Relaxed surfaces of Cr3Co2SiC (Fd-3m)

Miller indices refer to the conventional cell with roughly a = 10.5 Å. A slab's termination, or an adsorbate's site, needn't be the most stable one. Unless it was free, the lattice is the bulk crystal's, which may come from another functional.

A (111) slab (8 C, 16 Co, 24 Cr and 8 Si atoms, net moment 60.7 μB), relaxed in r2SCAN with the first 21 atoms held:
56
Lattice="7.4354 0 0 -3.7177 6.4393 0 0 0 25.0883" pbc="T T F"
Cr 1.859 0.606 11.02
Cr -0.405 4.527 11.02
Cr 4.122 4.527 11.02
C 0 0 11.449
C 3.718 0 11.449
C -1.859 3.22 11.449
Si 1.859 3.22 11.449
Cr -0.405 1.913 11.877
Cr 4.122 1.913 11.877
Cr 1.859 5.833 11.877
Co 1.859 1.765 13.211
Co 0.599 3.947 13.211
Co 3.119 3.947 13.211
Cr -1.859 3.687 13.395
Cr -3.313 6.206 13.395
Cr -0.405 6.206 13.395
Co 5.577 1.073 13.7
Si 0 2.146 14.484
Si 3.718 2.146 14.484
C -1.859 5.366 14.484
Si 1.859 5.366 14.484
Co -1.859 3.974 7.011
Co -3.065 6.062 7.011
Co -0.653 6.062 7.011
Cr -0.398 1.917 7.368
Cr 4.115 1.917 7.368
Cr 1.859 5.825 7.368
Co 1.859 3.22 7.539
Si 1.859 1.045 8.427
C 5.577 1.073 8.38
Si -0.024 4.307 8.427
Si 3.742 4.307 8.427
Co -1.859 5.366 9.208
Cr 4.12 0.232 9.522
Cr 7.033 0.232 9.522
Cr 5.577 2.755 9.522
Co 0.604 2.495 9.674
Co 3.114 2.495 9.674
Co 1.859 4.669 9.674
Co 1.859 3.22 15.273
Cr 1.859 0.578 15.593
Cr -0.428 4.54 15.593
Cr 4.146 4.54 15.593
Co 4.339 0.359 15.785
Co 6.814 0.359 15.785
Co 5.577 2.502 15.785
Cr 0.438 2.399 17.08
Cr 3.28 2.399 17.08
Cr 1.859 4.86 17.08
Si 5.577 1.073 17.648
C 1.859 1.149 17.67
C 0.065 4.255 17.67
C 3.652 4.255 17.67
Cr -1.859 3.756 17.827
Cr -3.253 6.171 17.827
Cr -0.465 6.171 17.827

A (110) slab (12 C, 24 Co, 36 Cr and 12 Si atoms, net moment 85.6 μB), relaxed in r2SCAN with the first 28 atoms held:
84
Lattice="7.4354 0 0 0 10.5153 0 0 0 24.173" pbc="T T F"
Co 5.577 0.423 10.858
Co 1.859 10.092 10.858
Cr 0.405 3.943 11.052
Cr 3.313 3.943 11.052
Cr 4.122 6.572 11.052
Cr 7.031 6.572 11.052
C 1.859 2.629 11.456
Si 5.577 2.629 11.456
Si 1.859 7.886 11.456
C 5.577 7.886 11.456
Cr 0.405 1.314 11.861
Cr 3.313 1.314 11.861
Cr 4.122 9.201 11.861
Cr 7.031 9.201 11.861
Co 5.577 4.834 12.055
Co 1.859 5.681 12.055
C 0 0 13.315
C 3.718 0 13.315
Cr 5.577 0.742 13.315
Co 4.316 3.052 13.315
Co 6.837 3.052 13.315
Cr 1.859 3.371 13.315
Si 0 5.258 13.315
Si 3.718 5.258 13.315
Cr 5.577 7.144 13.315
Co 0.599 7.463 13.315
Co 3.119 7.463 13.315
Cr 1.859 9.773 13.315
Co 5.577 4.917 7.136
Co 1.859 5.598 7.136
Cr 0.427 1.354 7.401
Cr 3.291 1.354 7.401
Cr 4.144 9.161 7.401
Cr 7.009 9.161 7.401
C 1.859 2.767 7.546
C 5.577 7.748 7.546
Si 5.577 2.696 7.696
Si 1.859 7.819 7.696
Co 5.577 0.463 8.273
Cr 0.466 3.958 8.255
Cr 3.252 3.958 8.255
Cr 4.184 6.557 8.255
Cr 6.97 6.557 8.255
Co 1.859 10.053 8.273
Si 0 0 9.587
Si 3.718 0 9.587
Cr 1.859 1.932 9.604
Co 4.326 2.217 9.587
Co 6.827 2.217 9.587
Cr 5.577 4.543 9.562
Cr 1.859 5.972 9.562
Co 0.608 8.298 9.587
Co 3.109 8.298 9.587
Cr 5.577 8.583 9.604
C 0 5.258 9.669
C 3.718 5.258 9.669
Co 5.577 4.833 14.565
Co 1.859 5.682 14.565
Cr 0.396 1.316 14.761
Cr 3.322 1.316 14.761
Cr 4.114 9.199 14.761
Cr 7.04 9.199 14.761
C 1.859 2.625 15.195
Si 5.577 2.633 15.204
Si 1.859 7.883 15.204
C 5.577 7.891 15.195
Cr 0.419 3.951 15.578
Cr 3.299 3.951 15.578
Cr 4.136 6.564 15.578
Cr 7.017 6.564 15.578
Co 5.577 0.427 15.814
Co 1.859 10.089 15.814
Cr 5.577 4.65 16.909
Cr 1.859 5.866 16.909
Si 0 0 17.008
Si 3.718 0 17.008
Cr 1.859 1.787 16.998
C 0 5.258 17.011
C 3.718 5.258 17.011
Cr 5.577 8.728 16.998
Co 4.359 2.24 17.096
Co 6.794 2.24 17.096
Co 0.641 8.276 17.096
Co 3.076 8.276 17.096

A (311) slab (16 C, 32 Co, 48 Cr and 16 Si atoms, net moment 116 μB), relaxed in r2SCAN with the first 41 atoms held:
112
Lattice="7.4354 0 0 -3.7177 12.3303 0 0 0 26.9682" pbc="T T F"
Co -0.599 2.422 11.391
Co 4.316 2.422 11.391
Cr 0.405 4.85 11.551
Cr 3.313 4.85 11.551
Co 1.859 9.129 11.647
Cr -1.859 6.409 11.653
Cr 0.405 0.366 12.343
Cr 3.313 0.366 12.343
Co -1.859 8.768 12.413
C 1.859 3.923 12.567
Si 5.577 3.923 12.567
Si 0 10.088 12.567
Si 3.718 10.088 12.567
Co 1.859 11.409 12.721
Cr 0.405 7.48 12.791
Cr 3.313 7.48 12.791
Cr 5.577 1.437 13.481
Co -1.859 11.048 13.487
Cr 0.405 2.997 13.583
Cr 3.313 2.997 13.583
Co -0.599 5.424 13.742
Co 4.316 5.424 13.742
Cr 1.859 5.288 14.031
C 0 1.121 14.152
C 3.718 1.121 14.152
Si -1.859 7.286 14.152
C 1.859 7.286 14.152
Cr 1.859 9.284 14.274
Co -0.599 9.148 14.562
Co 4.316 9.148 14.562
Cr 0.405 11.575 14.721
Cr 3.313 11.575 14.721
Cr 1.859 0.805 14.823
Co 5.577 3.524 14.817
Cr 0.405 7.092 15.514
Cr 3.313 7.092 15.514
Co 1.859 3.163 15.583
Si 0 4.484 15.737
Si 3.718 4.484 15.737
Si -1.859 10.649 15.737
C 1.859 10.649 15.737
Cr -0.378 1.806 7.32
Cr 4.096 1.806 7.32
Co 0.698 4.303 7.335
Co 3.02 4.303 7.335
Cr 1.859 0.187 7.424
C 0.072 12.19 7.701
C 3.645 12.19 7.701
Cr 5.577 4.152 7.798
C 5.577 6.077 7.926
Si 1.859 6.269 7.86
Cr -1.859 8.013 8.091
Co 0.588 8.121 8.2
Co 3.13 8.121 8.2
Co 1.859 2.429 8.377
Cr -0.404 10.469 8.506
Cr 4.121 10.469 8.506
Cr 1.859 12.045 8.513
Cr -0.354 5.989 9.137
Cr 4.072 5.989 9.137
Co 5.577 2.012 9.23
Si 1.859 9.554 9.347
Si 0.01 3.364 9.395
Si 3.708 3.364 9.395
C -1.859 9.483 9.424
Co 1.859 4.682 9.5
Cr 0.444 0.732 9.64
Cr 3.274 0.732 9.64
Co 5.577 4.307 10.327
Cr 1.859 7.052 10.323
Cr -0.378 8.583 10.415
Cr 4.096 8.583 10.415
Co 0.606 11.031 10.58
Co 3.111 11.031 10.58
Cr -1.859 10.906 10.864
C 1.859 0.59 11.014
Si 5.577 0.565 10.996
C -0.003 6.712 10.979
C 3.721 6.712 10.979
Cr 1.859 2.591 11.093
Co 5.577 5.813 15.884
Cr -0.402 1.864 15.952
Cr 4.12 1.864 15.952
Co 1.859 5.433 16.627
Cr -1.859 8.19 16.636
Cr 0.436 9.735 16.762
Cr 3.282 9.735 16.762
Co -3.112 12.144 16.915
Co -0.605 12.144 16.915
Cr 1.859 12.046 17.165
Si 1.859 1.704 17.324
C 5.577 1.703 17.343
C -0.046 7.841 17.335
C 3.763 7.841 17.335
Cr 5.577 3.679 17.379
Cr 1.859 7.654 17.786
Co 0.663 3.662 17.911
Co 3.055 3.662 17.911
Cr -0.375 5.954 17.877
Cr 4.092 5.954 17.877
Co -1.859 10.263 18.04
C 5.577 5.056 18.621
Cr -0.413 1.415 18.671
Cr 4.131 1.415 18.671
Co 1.859 9.866 18.792
Si 1.859 5.523 18.911
Si 0.019 11.213 18.919
Si 3.698 11.213 18.919
Co 1.859 0.26 19.123
Cr -0.393 8.66 19.124
Cr 4.111 8.66 19.124
Co 1.859 12.084 19.901

A (100) slab (8 C, 16 Co, 24 Cr and 8 Si atoms, net moment 35.5 μB), relaxed in r2SCAN:
56
Lattice="7.4354 0 0 0 7.4354 0 0 0 24.7953" pbc="T T F"
Cr 7.1 1.361 7.265
Cr 4.053 6.074 7.265
Cr 1.859 0 8.032
Co 1.843 2.446 7.992
Co 1.874 4.99 7.992
C 3.813 0.223 8.408
C 7.34 7.212 8.408
Si 0.051 3.693 8.463
Si 3.667 3.743 8.463
Co 5.552 2.444 8.772
Co 5.601 4.991 8.772
Cr 5.577 0 9.215
Cr 0.401 1.445 9.805
Cr 3.299 1.481 9.766
Cr 0.419 5.954 9.766
Cr 3.317 5.991 9.805
Cr 1.859 3.718 10.365
Co 4.317 3.721 10.642
Co 6.836 3.714 10.642
Si 5.57 1.869 11.049
Si 5.583 5.567 11.049
C 1.86 1.874 11.128
C 1.858 5.562 11.128
Co 6.829 0.001 11.518
Co 4.324 7.434 11.518
Cr 1.859 0 11.814
Cr 3.323 2.247 12.396
Cr 0.388 2.254 12.399
Cr 0.395 5.188 12.396
Cr 3.329 5.181 12.399
Cr 5.577 3.718 12.981
Co 5.575 1.253 13.277
Co 5.578 6.183 13.277
Si 0.01 0.006 13.746
C 0.015 3.717 13.667
C 3.703 3.719 13.667
Si 3.708 7.429 13.746
Co 1.863 1.259 14.154
Co 1.855 6.176 14.154
Cr 1.859 3.718 14.43
Cr 4.132 2.26 14.99
Cr 7.058 2.278 15.03
Cr 4.095 5.157 15.03
Cr 7.021 5.175 14.99
Cr 5.577 0 15.581
Co 0.585 0.025 16.023
Co 3.132 7.411 16.023
Si 1.884 1.91 16.332
Si 1.834 5.525 16.332
C 5.8 1.764 16.388
C 5.353 5.672 16.388
Co 0.587 3.733 16.803
Co 3.131 3.702 16.803
Cr 5.577 3.718 16.763
Cr 4.216 1.523 17.53
Cr 6.938 5.912 17.53
